Relaxed surfaces of Nb2Ga2SiGe (Cmcm)

Miller indices refer to the conventional cell with roughly a = 3.6 Å, b = 29.5 Å, c = 3.6 Å. A slab's termination, or an adsorbate's site, needn't be the most stable one. Unless it was free, the lattice is the bulk crystal's, which may come from another functional.

A (010) slab (4 Ga, 2 Ge, 4 Nb and 2 Si atoms), relaxed in RPBE with the first 6 atoms held:
12
Lattice="3.6584 0 0 0 3.6841 0 0 0 27.5871" pbc="T T F"
Ge 0 0.921 6.243
Nb 1.829 2.763 6.809
Ga 1.829 0.921 8.964
Ga 0 2.763 8.966
Nb 0 0.921 11.189
Si 1.829 2.763 11.701
Si 1.829 0.921 13.374
Nb 0 2.763 13.902
Ga 0 0.921 16.118
Ga 1.829 2.763 16.12
Nb 1.829 0.921 18.276
Ge 0 2.763 18.843

A (010) slab with O added as an adsorbate (16 Ga, 8 Ge, 16 Nb, 1 O and 8 Si atoms), relaxed in RPBE with the first 24 atoms held:
49
Lattice="0 7.3683 0 -7.3168 -3.6841 0 0 0 27.5871" pbc="T T F"
Ge -3.658 0.921 6.243
Ge 0 0.921 6.243
Ge -3.658 4.605 6.243
Ge 0 4.605 6.243
Nb -5.488 -0.921 6.809
Nb -1.829 -0.921 6.809
Nb -5.488 2.763 6.809
Nb -1.829 2.763 6.809
Ga -5.488 -2.763 8.964
Ga -3.658 -0.921 8.966
Ga -5.488 0.921 8.964
Ga -1.829 0.921 8.964
Ga -3.658 2.763 8.966
Ga 0 2.763 8.966
Ga -1.829 4.605 8.964
Ga 0 6.447 8.966
Nb -3.658 0.921 11.189
Nb 0 0.921 11.189
Nb -3.658 4.605 11.189
Nb 0 4.605 11.189
Si -5.488 -0.921 11.701
Si -1.829 -0.921 11.701
Si -5.488 2.763 11.701
Si -1.829 2.763 11.701
Si -5.488 -2.763 13.367
Si -5.488 0.921 13.38
Si -1.824 0.921 13.379
Si -1.835 4.605 13.379
Nb -7.312 -0.921 13.892
Nb -3.664 -0.921 13.892
Nb -7.312 2.763 13.892
Nb -3.664 2.763 13.892
Ga -7.292 -2.763 16.113
Ga -5.488 -0.911 16.117
Ga -1.829 -0.921 16.098
Ga -3.644 0.921 16.099
Ga -5.488 2.754 16.117
Ga -1.829 2.763 16.098
Ga -3.683 4.605 16.113
Ga -0.015 4.605 16.099
Nb -1.788 0.921 18.235
Nb -1.87 4.605 18.235
Nb -5.488 0.921 18.288
Ge -3.612 -0.857 18.839
Ge -3.612 2.699 18.839
Ge -0.047 2.827 18.839
Ge -0.047 6.384 18.839
Nb -5.488 -2.763 18.996
O -5.488 -2.763 20.723

A (010) slab with O added as an adsorbate (16 Ga, 8 Ge, 16 Nb, 1 O and 8 Si atoms), relaxed in RPBE with the first 24 atoms held:
49
Lattice="0 7.3683 0 -7.3168 -3.6841 0 0 0 27.5871" pbc="T T F"
Ge -3.658 0.921 6.243
Ge 0 0.921 6.243
Ge -3.658 4.605 6.243
Ge 0 4.605 6.243
Nb -5.488 -0.921 6.809
Nb -1.829 -0.921 6.809
Nb -5.488 2.763 6.809
Nb -1.829 2.763 6.809
Ga -5.488 -2.763 8.964
Ga -3.658 -0.921 8.966
Ga -5.488 0.921 8.964
Ga -1.829 0.921 8.964
Ga -3.658 2.763 8.966
Ga 0 2.763 8.966
Ga -1.829 4.605 8.964
Ga 0 6.447 8.966
Nb -3.658 0.921 11.189
Nb 0 0.921 11.189
Nb -3.658 4.605 11.189
Nb 0 4.605 11.189
Si -5.488 -0.921 11.701
Si -1.829 -0.921 11.701
Si -5.488 2.763 11.701
Si -1.829 2.763 11.701
Si -5.489 -2.763 13.376
Si -5.488 0.921 13.382
Si -1.828 0.921 13.376
Si -1.829 4.605 13.382
Nb -3.663 -0.922 13.886
Nb -3.653 2.762 13.886
Nb 0 2.767 13.897
Nb 0 6.451 13.89
Ga -1.835 -0.912 16.096
Ga -3.647 0.925 16.095
Ga 0 0.928 16.098
Ga -5.482 2.772 16.096
Ga -3.67 4.61 16.095
Ga 0 4.603 16.124
Ga -5.493 -0.918 16.156
Ga -1.824 2.766 16.156
Nb -5.573 -2.788 18.302
Nb -5.407 0.928 18.252
Nb -1.744 0.896 18.302
Nb -1.91 4.612 18.252
Ge 0 6.311 18.611
Ge -3.673 -0.915 18.835
Ge -3.644 2.769 18.835
Ge 0 3.277 19.517
O 0 1.396 19.582

A (010) slab (16 Ga, 8 Ge, 16 Nb and 8 Si atoms), relaxed in RPBE with the first 24 atoms held:
48
Lattice="0 7.3683 0 -7.3168 -3.6841 0 0 0 27.5871" pbc="T T F"
Ge -3.658 0.921 6.243
Ge 0 0.921 6.243
Ge -3.658 4.605 6.243
Ge 0 4.605 6.243
Nb -5.488 -0.921 6.809
Nb -1.829 -0.921 6.809
Nb -5.488 2.763 6.809
Nb -1.829 2.763 6.809
Ga -5.488 -2.763 8.964
Ga -3.658 -0.921 8.966
Ga -5.488 0.921 8.964
Ga -1.829 0.921 8.964
Ga -3.658 2.763 8.966
Ga 0 2.763 8.966
Ga -1.829 4.605 8.964
Ga 0 6.447 8.966
Nb -3.658 0.921 11.189
Nb 0 0.921 11.189
Nb -3.658 4.605 11.189
Nb 0 4.605 11.189
Si -5.488 -0.921 11.701
Si -1.829 -0.921 11.701
Si -5.488 2.763 11.701
Si -1.829 2.763 11.701
Si -5.488 -2.763 13.376
Si -5.488 0.921 13.376
Si -1.829 0.921 13.375
Si -1.829 4.605 13.375
Nb -3.658 -0.921 13.9
Nb -3.658 2.763 13.9
Nb 0 2.763 13.9
Nb 0 6.447 13.9
Ga -5.488 -0.921 16.12
Ga -1.829 -0.921 16.119
Ga -3.659 0.921 16.117
Ga 0 0.921 16.117
Ga -5.488 2.763 16.12
Ga -1.829 2.763 16.119
Ga -3.658 4.605 16.117
Ga 0 4.605 16.117
Nb -5.488 -2.763 18.274
Nb -5.488 0.921 18.274
Nb -1.829 0.921 18.274
Nb -1.829 4.605 18.274
Ge -3.658 -0.921 18.843
Ge -3.658 2.763 18.843
Ge 0 2.763 18.843
Ge 0 6.447 18.843
